Relaxed structures: amorphous Ge18Si16Sn6Te60

A learned potential made each cell by melting and quenching, and DFT then relaxed it at 0 K.

A cell of the glass, with its volume free (Ge18Si16Sn6Te60), relaxed in r2SCAN+rVV10:
100
Lattice="15.0582 0 0 0 15.0582 0 0 0 15.0582" pbc="T T T"
Si 9.241 9.934 0.151
Te 2.577 0.978 0.276
Te 11.029 2.835 0.389
Si 6.498 6.144 0.55
Te 5.342 12.868 0.511
Te 7.01 1.867 0.554
Te 1.4 11.694 0.733
Te 10.134 13.665 0.726
Ge 4.926 0.308 1.164
Te 4.575 7.651 1.267
Sn 13.803 12.849 1.517
Te 8.473 5.807 2.053
Te 11.956 1.402 2.632
Te 9.696 9.878 2.627
Si 9.772 12.376 2.921
Te 1.164 6.282 3.043
Sn 3.105 12.45 3.002
Te 4.715 3.915 3.117
Si 3.715 6.24 3.176
Te 13.76 9.269 3.3
Te 11.816 5.445 3.619
Te 1.035 3.011 3.695
Te 4.696 0.291 3.816
Si 7.067 4.665 3.831
Te 7.854 13.751 3.839
Te 6.244 10.19 4.008
Ge 10.913 3.128 4.291
Te 0.684 13.85 4.281
Te 11.727 12.874 4.492
Ge 2.251 0.867 4.603
Te 8.319 2.675 4.737
Te 2.16 10.129 4.738
Ge 0.233 7.943 5.141
Si 4.519 6.975 5.24
Ge 12.431 10.443 5.187
Si 4.416 9.294 5.428
Ge 7.06 12.049 5.7
Te 6.862 6.271 5.785
Ge 12.607 6.928 5.774
Ge 1.646 3.819 6.125
Te 10.657 8.788 6.083
Te 11.903 1.866 6.367
Ge 5.439 2.968 6.947
Te 2.809 6.102 6.858
Sn 1.342 12.502 6.992
Te 2.893 1.672 7.075
Te 9.238 12.068 7.197
Te 13.901 10.86 7.351
Te 5.178 12.64 7.506
Ge 4.828 10.055 7.639
Te 14.894 4.709 7.797
Te 6.513 0.64 7.941
Si 12.58 3.712 7.912
Te 11.435 5.931 7.977
Sn 12.314 13.281 8.147
Te 14.732 14.956 8.133
Te 6.879 8.875 8.732
Te 2.598 9.231 8.672
Te 8.656 4.04 8.911
Te 4.782 4.328 9.242
Si 8.449 10.776 9.227
Te 2.703 13.141 10.071
Te 12.532 2.539 10.166
Si 6.772 1.083 10.399
Si 6.748 3.381 10.45
Te 10.418 9.659 10.386
Si 10.068 2.915 10.645
Ge 0.432 14.461 10.671
Ge 2.305 10.696 10.798
Te 1.794 1.744 10.949
Te 9.199 0.563 11.004
Te 14.797 10.033 10.977
Te 7.751 12.354 11.101
Te 12.204 13.388 11.191
Sn 14.997 4.393 11.407
Te 2.091 6.647 11.737
Te 6.645 6.793 11.781
Ge 10.192 11.797 11.901
Te 12.984 6.691 11.978
Te 5.514 14.916 12.247
Si 0.057 7.962 12.412
Ge 7.406 4.403 12.541
Te 10.039 4.431 12.68
Ge 3.504 1.43 12.891
Te 3.701 10.25 12.89
Sn 14.543 12.579 12.874
Te 4.109 3.971 13.091
Te 11.762 0.838 13.592
Ge 3.128 12.775 13.887
Si 7.467 7.559 13.985
Te 15.054 3.909 14.334
Te 10.002 7.722 14.278
Te 6.89 9.985 14.298
Si 10.53 11.632 14.307
Ge 2.001 5.843 14.454
Te 14.24 0.069 14.604
Si 6.163 4.016 14.578
Te 12.841 10.725 14.597
Ge 13.306 6.017 14.716
Te 0.247 8.047 14.922

A cell of the glass, with its volume free (Ge18Si16Sn6Te60), relaxed in r2SCAN+rVV10:
100
Lattice="14.8925 0 0 0 14.8925 0 0 0 14.8925" pbc="T T T"
Te 11.423 5.137 0.254
Te 6.828 7.751 0.435
Te 6.164 3.752 0.593
Te 0.062 8.891 1.307
Te 2.443 2.531 1.376
Te 2.939 6.825 1.377
Sn 12.178 10.098 1.491
Te 5.45 14.427 1.738
Te 12.938 1.657 1.759
Ge 11.467 14.386 1.779
Te 1.055 13.68 1.951
Ge 6.375 11.733 2.142
Te 9.116 10.644 2.16
Si 4.458 3.469 2.499
Te 9.097 0.28 2.645
Si 6.612 6.665 2.718
Te 14.685 5.079 2.852
Te 8.344 4.849 3.124
Si 4.435 5.738 3.076
Te 3.852 10.481 3.216
Si 14.169 7.532 3.272
Te 12.531 12.606 3.488
Te 11.738 8.167 3.583
Ge 1.098 10.62 3.618
Sn 3.436 13.428 3.634
Si 10.165 11.774 4.111
Te 5.286 2.108 4.484
Te 11.23 3.25 4.6
Si 8.85 13.604 4.592
Te 7.201 8.239 4.65
Te 6.605 12.509 4.752
Si 13.734 3.997 4.902
Te 0.812 8.36 5.13
Te 0.222 1.89 5.15
Te 3.47 5.898 5.376
Ge 8.344 6.041 5.476
Sn 12.295 0.56 5.832
Si 5.005 4.022 6.107
Ge 3.808 9.512 6.108
Ge 12.968 10.541 6.168
Te 10.202 10.486 6.297
Te 1.769 11.398 6.487
Te 2.487 14.124 6.622
Te 9.396 14.547 6.846
Te 14.026 5.505 6.853
Te 10.576 6.344 6.931
Si 10.593 3.792 7.015
Si 6.935 4.894 7.051
Te 13.296 12.976 7.467
Ge 7.635 8.435 7.732
Te 8.341 2.951 7.826
Te 5.87 10.568 7.898
Sn 0.109 2.98 8.014
Te 3.401 3.274 7.964
Ge 10.668 12.48 8.179
Te 13.401 8.913 8.337
Te 12.048 2.207 8.41
Te 2.522 8.298 8.637
Te 5.765 14.636 8.698
Te 6.294 6.37 8.978
Te 1.485 0.15 9.078
Ge 3.327 5.796 9.441
Ge 14.656 11.067 9.606
Si 4.321 9.721 9.733
Ge 3.87 1.31 9.871
Te 8.91 8.936 10.115
Te 0.545 5.336 10.158
Te 3.094 11.89 10.172
Te 11.619 5.875 10.749
Sn 11.685 9.148 10.673
Si 6.743 0.062 11.006
Te 12.355 11.992 10.969
Te 9.159 14.208 11.046
Ge 7.438 10.928 11.201
Te 6.431 2.482 11.647
Ge 9.287 2.649 11.693
Te 5.542 8.973 11.768
Te 0.33 9.261 11.829
Te 9.178 5.418 11.851
Te 4.046 5.698 12.171
Te 1.804 2.12 12.332
Si 1.685 4.648 12.27
Si 1.908 11.165 12.271
Te 12.659 2.394 12.501
Te 5.661 13.317 12.662
Te 0.654 13.348 12.803
Ge 12.912 5.001 12.981
Te 10.931 8.979 13.594
Te 8.791 10.811 13.575
Sn 13.315 11.131 13.592
Ge 8.906 13.865 13.76
Ge 3.947 2.277 14.014
Te 0.303 5.676 14.091
Te 11.639 13.767 14.149
Ge 4.177 14.691 14.344
Te 9.12 1.919 14.376
Te 3.188 10.826 14.417
Ge 4.916 6.028 14.716
Si 11.524 2.648 14.768
Si 2.292 13.197 14.755

A cell of the glass, with its volume free (Ge18Si16Sn6Te60), relaxed in r2SCAN+rVV10:
100
Lattice="14.9981 0 0 0 14.9981 0 0 0 14.9981" pbc="T T T"
Te 11.685 6.057 0.166
Te 7.334 6.132 0.259
Te 5.363 11.679 0.486
Te 3.525 5.076 0.558
Te 9.702 2.33 0.776
Te 14.035 13.924 0.751
Te 0.413 7.256 0.931
Te 9.071 9.45 1.093
Ge 12.889 8.128 1.216
Si 1.837 9.434 1.171
Te 14.078 3.126 1.433
Si 4.687 3.078 1.461
Te 4.19 8.865 1.914
Te 6.745 14.831 2.159
Te 3.024 1.398 2.309
Ge 11.504 3.838 2.358
Ge 13.137 11.317 2.561
Sn 1.733 5.22 2.847
Te 0.902 10.947 2.962
Ge 8.312 1.764 3.127
Te 6.511 3.981 3.089
Sn 14.282 0.669 3.345
Te 9.231 12.086 3.546
Te 12.249 8.884 3.597
Te 7.136 8.291 3.857
Te 3.131 7.481 4.14
Te 11.585 1.562 4.216
Ge 0.384 8.476 4.333
Te 5.233 11.763 4.602
Ge 4.029 0.457 4.651
Si 7.475 10.624 4.734
Ge 6.33 14.252 4.765
Te 9.797 4.998 4.932
Te 13.214 12.722 4.931
Te 1.978 13.843 5.337
Te 12.8 5.517 5.355
Si 10.833 12.153 5.508
Ge 6.204 3.348 5.711
Te 0.228 2.391 5.833
Si 12.753 3.014 5.95
Te 0.679 5.892 6.139
Ge 8.588 7.339 6.129
Te 3.788 2.617 6.194
Te 7.99 1.606 6.484
Te 0.499 9.94 6.639
Te 10.697 9.976 6.847
Te 6.416 5.721 6.931
Si 8.181 10.546 6.971
Te 10.223 14.08 7.011
Si 0.836 0.221 7.094
Si 9.485 3.58 7.077
Sn 3.961 9.957 7.422
Si 0.795 7.772 7.828
Ge 8.304 12.664 8.059
Te 11.61 2.753 8.171
Te 13.832 14.246 8.257
Te 6.763 9.113 8.421
Te 6.015 13.748 8.394
Si 8.376 5.021 8.528
Te 3.243 7.182 8.631
Te 10.045 6.783 8.738
Te 2.471 0.545 9.011
Te 1.578 3.829 9.605
Te 14.022 7.613 9.573
Te 2.353 10.705 9.914
Te 5.729 2.414 9.951
Si 9.233 12.82 10.245
Ge 0.213 0.062 10.321
Si 7.369 4.255 10.497
Te 9.37 0.277 10.647
Te 11.373 11.567 10.712
Si 3.123 8.55 10.824
Ge 6.662 14.981 10.797
Ge 0.254 5.746 10.883
Ge 0.096 2.381 11.295
Te 5.779 5.964 11.326
Te 7.586 11.539 11.721
Te 9.665 7.879 11.942
Sn 3.903 3.889 11.997
Te 0.157 13.127 11.96
Te 9.298 3.85 12.057
Te 13.467 4.281 12.08
Te 4.168 13.296 12.132
Si 9.791 10.374 12.341
Te 2 6.93 12.453
Te 5.08 8.998 12.456
Te 12.203 1.046 12.837
Si 4.085 11.112 13.432
Te 1.547 1.842 13.493
Ge 12.398 13.363 13.462
Sn 6.728 13.714 13.77
Te 1.603 10.586 13.911
Sn 1.943 13.826 14.182
Te 5.878 2.252 14.284
Ge 8.028 3.803 14.347
Te 12.888 10.081 14.411
Ge 9.474 7.416 14.535
Si 10.422 10.857 14.538
Ge 14.125 1.263 14.574
Te 10.025 13.263 14.973

A cell of the glass, with its volume free (Ge18Si16Sn6Te60), relaxed in r2SCAN+rVV10:
100
Lattice="14.9137 0 0 0 14.9137 0 0 0 14.9137" pbc="T T T"
Ge 4.215 3.4 0.07
Te 12.366 7.475 0.116
Te 13.36 14.419 0.26
Te 4.733 9.813 0.587
Te 6.493 0.396 0.78
Te 11.695 10.535 1.041
Te 13.15 3.791 1.124
Te 9.023 4.261 1.053
Te 0.766 10.062 1.173
Sn 7.072 6.436 1.51
Ge 8.435 13.654 1.501
Te 1.587 1.826 1.785
Ge 12.006 12.988 2.054
Te 3.166 12.866 2.217
Si 11.476 7.048 2.444
Ge 2.884 9.332 2.538
Ge 11.14 4.665 2.567
Si 13.627 10.04 2.646
Te 5.131 3.816 2.685
Ge 7.466 2.452 2.849
Te 9.323 8.174 2.845
Ge 5.476 13.986 2.848
Te 10.316 14.871 2.879
Si 14.504 2.814 2.976
Te 7.15 11.874 2.983
Te 2.644 6.805 3.095
Ge 0.446 14.339 3.118
Ge 3.525 1.546 3.732
Te 13.312 7.918 4.002
Te 13.535 12.136 4.118
Te 13.353 0.957 4.219
Te 0.386 4.522 4.668
Te 11.017 3.615 4.91
Te 6.782 8.263 4.87
Te 3.311 10.637 4.896
Te 6.199 0.378 4.985
Ge 8.366 4.047 5.087
Ge 8.263 13.234 5.21
Te 2.202 14.295 5.213
Te 10.377 10.679 5.435
Ge 2.496 3.159 5.509
Si 3.187 6.971 5.561
Si 4.621 8.715 6.066
Te 4.42 4.897 6.29
Ge 0.638 10.163 6.419
Ge 8.107 9.883 6.525
Te 1.072 7.407 6.925
Te 6.615 11.945 6.984
Te 8.609 5.921 7.068
Te 7.526 2.478 7.245
Te 10.211 14.586 7.344
Te 13.623 14.486 7.503
Si 10.932 10.613 7.926
Sn 1.545 14.824 7.877
Te 1.668 2.793 8.024
Te 2.332 11.374 8.216
Te 11.319 2.693 8.449
Te 5.116 8.521 8.495
Te 4.594 14.587 8.493
Te 13.325 9.724 8.564
Si 9.102 4.07 8.698
Sn 7.649 14.754 8.731
Te 12.963 4.971 8.756
Te 9.151 9.052 8.827
Si 10.837 12.733 8.962
Sn 4.529 3.085 9.125
Sn 2.421 8.167 9.495
Si 12.943 13.422 9.64
Ge 10.672 5.649 10.262
Si 13.943 11.461 10.353
Si 1.365 11.585 10.521
Te 3.615 5.651 10.727
Te 9.071 12.467 10.75
Te 7.668 4.1 10.822
Si 4.288 14.194 10.984
Ge 7.518 1.465 11.132
Si 13.636 4.574 11.224
Te 12.911 0.274 11.401
Te 11.118 7.987 11.39
Te 1.754 13.986 11.375
Te 0.59 2.936 11.743
Te 5.557 12.138 11.735
Te 14.696 6.785 11.854
Te 4.891 1.551 12.025
Te 6.941 8.556 12.048
Te 11.488 4.045 12.323
Si 1.689 5.146 12.342
Te 2.186 9.901 12.253
Te 12.986 11.056 12.657
Si 9.92 13.65 12.87
Si 12.262 13.465 13.13
Te 9.124 1.103 13.232
Sn 4.546 7.339 13.185
Ge 10.154 6.642 13.626
Ge 3.783 11.518 13.626
Te 6.128 4.984 13.88
Te 8.809 12.028 14.44
Te 8.259 8.483 14.545
Te 2.732 13.762 14.613
Te 2.156 5.29 14.788

A cell of the glass, with its volume free (Ge18Si16Sn6Te60), relaxed in r2SCAN+rVV10:
100
Lattice="15.0615 0 0 0 15.0615 0 0 0 15.0615" pbc="T T T"
Ge 6.155 0.112 0.327
Ge 14.992 7.036 0.396
Ge 12.264 11.738 0.45
Te 13.298 5.009 0.539
Te 7.107 9.181 0.571
Ge 0.76 12.64 0.737
Te 7.848 1.981 1.023
Te 11.667 9.237 0.99
Te 5.577 5.285 1.178
Te 2.216 6.046 1.183
Ge 13.067 0.365 1.27
Si 7.562 6.788 1.365
Te 14.901 8.982 2.148
Te 5.955 13.443 2.334
Sn 11.238 6.276 2.447
Te 13.629 12.888 2.407
Si 6.21 3.222 2.544
Te 2.29 13.819 2.626
Te 9.714 11.339 2.727
Te 14.928 1.666 2.798
Si 13.637 3.81 2.842
Te 4.004 2.184 2.922
Te 11.14 3.468 3.069
Te 3.958 9.635 3.119
Ge 1.898 7.716 3.462
Ge 8.338 13.296 3.543
Sn 7.266 9.682 3.682
Te 9.968 0.262 3.839
Te 8.224 6.858 3.772
Te 14.735 5.355 4.499
Sn 5.635 0.535 4.823
Te 7.448 3.165 4.803
Te 3.925 5.526 5.081
Te 0.308 10.741 5.133
Ge 1.734 12.997 5.051
Sn 12.487 7.828 5.22
Si 4.007 9.983 5.592
Sn 1.821 3.487 5.86
Te 10.128 9.614 5.866
Te 4.159 12.526 5.938
Te 7.777 13.073 6.147
Si 5.542 4.041 6.335
Si 9.813 14.57 6.256
Te 10.987 5.507 6.526
Te 1.919 9.029 6.699
Te 0.865 14.78 6.703
Te 6.054 9.118 6.775
Ge 8.918 7.318 6.927
Te 11.95 13.325 6.851
Te 4.417 1.976 7.221
Te 13.347 2.46 7.308
Ge 4.367 7.077 7.471
Te 9.184 1.369 7.862
Te 13.434 8.518 8.131
Te 6.386 5.392 8.272
Ge 3.061 14.125 8.332
Ge 11.095 10.069 8.371
Te 1.447 4.942 8.474
Ge 12.501 6.115 8.571
Si 14.122 4.317 8.849
Ge 11.539 1.561 8.951
Ge 12.013 14.255 9.267
Te 2.172 11.752 9.364
Te 9.316 8.164 9.536
Te 5.961 13.269 9.784
Ge 3.958 3.26 9.999
Te 14.356 13.72 10.232
Si 11.022 6.505 10.422
Te 3.389 7.919 10.497
Te 2.322 1.068 10.557
Te 6.499 2.271 10.848
Te 10.146 13.218 10.777
Te 9.624 4.468 10.891
Si 4.128 11.81 10.871
Si 11.54 2.816 11.009
Te 5.458 9.673 11.028
Te 13.903 3.608 11.277
Sn 11.843 10.073 11.39
Si 5.882 15.023 11.593
Te 12.224 7.332 12.438
Si 3.715 15.045 12.363
Te 6.692 6.132 12.487
Te 3.165 4.155 12.631
Ge 4.174 6.565 12.627
Si 13.589 13.708 12.637
Te 9.243 10.145 12.695
Si 11.305 14.23 12.786
Te 0.659 7.589 12.985
Te 10.838 1.626 13.127
Te 3.215 12.696 13.094
Ge 5.811 3.583 13.356
Te 13.832 11.271 13.397
Te 7.266 13.931 13.388
Te 14.989 0 14.279
Si 2.855 7.714 14.288
Te 3.827 1.164 14.626
Si 9.502 8.846 14.769
Te 9.582 6.212 14.943
Te 3.581 9.922 14.867
Te 10.298 13.333 14.937

A cell of the glass, with its volume free (Ge18Si16Sn6Te60), relaxed in r2SCAN+rVV10:
100
Lattice="15.0944 0 0 0 15.0944 0 0 0 15.0944" pbc="T T T"
Si 8.188 13.611 0
Te 12.691 11.042 0.308
Ge 5.869 1.703 0.361
Sn 10.961 5.352 0.503
Te 9.201 9.545 0.548
Te 5.437 10.934 0.713
Te 13.834 0.152 1.108
Te 10.164 14.234 1.38
Te 6.371 14.528 1.544
Te 1.08 3.104 1.559
Sn 3.796 5.71 1.848
Te 12.141 3.348 2.38
Te 5.331 3.2 2.535
Te 0.105 8.542 2.541
Te 6.06 7.288 2.639
Ge 2.972 2.069 3.154
Te 11.428 7.265 3.218
Te 14.708 12.454 3.315
Te 3.301 14.599 3.614
Te 3.3 11.147 3.659
Si 11.064 4.843 4.042
Si 0.914 10.454 4.026
Te 8.513 4.915 4.085
Ge 13.754 7.371 4.375
Te 7.317 12.324 4.373
Te 9.656 1.032 4.549
Te 11.622 11.535 4.657
Te 14.835 0.859 4.857
Te 15.045 5.174 4.911
Ge 4.838 9.249 4.86
Ge 1.202 13.677 5.158
Te 8.778 8.561 5.41
Te 5.895 1.248 5.454
Te 2.942 3.371 5.478
Te 2.67 7.649 5.531
Ge 9.301 11.103 5.626
Ge 7.88 14.528 5.582
Ge 8.191 2.855 5.742
Sn 12.278 14.193 6.029
Si 1.061 9.494 6.164
Te 5.83 6.027 6.38
Si 1.279 1.785 6.615
Te 11.378 4.546 6.552
Te 13.743 8.732 6.736
Si 13.848 4.745 7.069
Ge 7.132 8.153 7.371
Te 5.46 10.167 7.621
Si 4.881 0.942 7.836
Te 2.568 15.001 7.823
Si 8.397 14.106 7.908
Ge 3.323 6.501 8.107
Te 9.045 11.669 8.218
Te 13.783 13.012 8.176
Te 1.633 10.712 8.268
Te 14.982 2.895 8.404
Te 8.221 3.225 8.402
Si 6.132 4.653 8.511
Te 10.458 0.269 8.603
Ge 14.014 6.683 8.585
Te 10.816 8.367 8.635
Te 4.161 3.128 8.86
Ge 3.482 8.918 8.885
Te 6.205 14.338 9.176
Ge 11.524 12.94 9.517
Te 8.216 7.569 9.679
Te 1.072 6.374 9.971
Si 12.139 6.917 10.153
Te 5.537 6.301 10.322
Te 11.68 4.472 10.466
Te 1.318 13.146 11.063
Te 3.703 9.273 11.493
Te 6.617 2.966 11.645
Te 14.024 9.846 11.637
Ge 9.354 4.374 11.802
Te 10 10.792 11.808
Te 4.504 0.975 11.917
Te 7.303 10.857 12.242
Te 12.346 14.176 12.419
Ge 12.526 7.778 12.474
Sn 1.263 8.024 12.524
Si 14.714 13.34 12.84
Te 8.155 14.596 12.816
Te 0.204 2.027 12.871
Te 2.798 4.927 12.869
Sn 3.41 12.145 12.88
Te 8.715 6.655 13.071
Ge 10.335 8.697 13.309
Ge 7.764 1.901 13.728
Si 14.573 11.206 13.766
Te 10.227 2.841 13.883
Si 3.798 1.436 14.227
Te 13.485 6.072 14.171
Si 2.034 2.976 14.297
Si 0.34 15.021 14.273
Te 5.074 5.224 14.379
Si 7.617 11.358 14.699
Te 1.682 10.626 14.778
Sn 6.425 8.227 15.032
Ge 12.186 13.584 15.014
Te 2.676 14.408 15.062
